Relaxed crystal structures

AgCl (P63/mmc), relaxed in PBE:
{"group": "P6_3/mmc", "cell": {"a": 4.514, "c": 5.979}, "sites": [["Ag", "2c", "1/3", "2/3", 0.25], ["Cl", "2d", "1/3", "2/3", 0.75]]}

AgCl (Cmcm), relaxed in PBE:
{"group": "Cmcm", "cell": {"a": 3.784, "b": 11.625, "c": 3.896}, "sites": [["Ag", "4c", 0, 0.3939, 0.25], ["Cl", "4c", 0, 0.1335, 0.25]]}

AgCl3 (R-3c), relaxed in PBE:
{"group": "R-3c", "cell": {"a": 6.572, "c": 16.699}, "sites": [["Ag", "6b", 0, 0, 0], ["Cl", "18e", 0.6259, 0, 0.25]]}

AgCl3 (P-6m2), relaxed in PBE:
{"group": "P-6m2", "cell": {"a": 4.388, "c": 8.302}, "sites": [["Ag", "1a", 0, 0, 0], ["Cl", "1c", "1/3", "2/3", 0], ["Cl", "2h", "1/3", "2/3", 0.3778]]}

AgCl3 (P-421m), relaxed in PBE:
{"group": "P-42_1m", "cell": {"a": 6.318, "c": 6.705}, "sites": [["Ag", "2a", 0, 0, 0], ["Cl", "2c", 0, 0.5, 0.2337], ["Cl", "4e", 0.2583, 0.7583, 0.2154]]}

AgCl3 (P-3m1), relaxed in PBE:
{"group": "P-3m1", "cell": {"a": 4.434, "c": 16.086}, "sites": [["Ag", "2d", "1/3", "2/3", 0.9094], ["Cl", "2d", "1/3", "2/3", 0.0976], ["Cl", "2d", "1/3", "2/3", 0.293], ["Cl", "2d", "1/3", "2/3", 0.4185]]}

AgCl3 (C2), relaxed in PBE:
{"group": "C2", "cell": {"a": 7.73, "b": 4.498, "c": 14.429, "beta": 87.19}, "sites": [["Ag", "4c", 0.6757, 0, 0.8955], ["Cl", "4c", 0.6576, -0.0031, 0.1034], ["Cl", "4c", 0.7113, 0.2939, 0.2929], ["Cl", "4c", 0.7373, 0.4999, 0.4174]]}

AgCl3 (C2), relaxed in PBE:
{"group": "C2", "cell": {"a": 4.566, "b": 7.461, "c": 7.382, "beta": 96.66}, "sites": [["Ag", "2a", 0, 0.3333, 0], ["Cl", "2a", 0, -0.0099, 0], ["Cl", "4c", 0.373, 0.9504, 0.376]]}
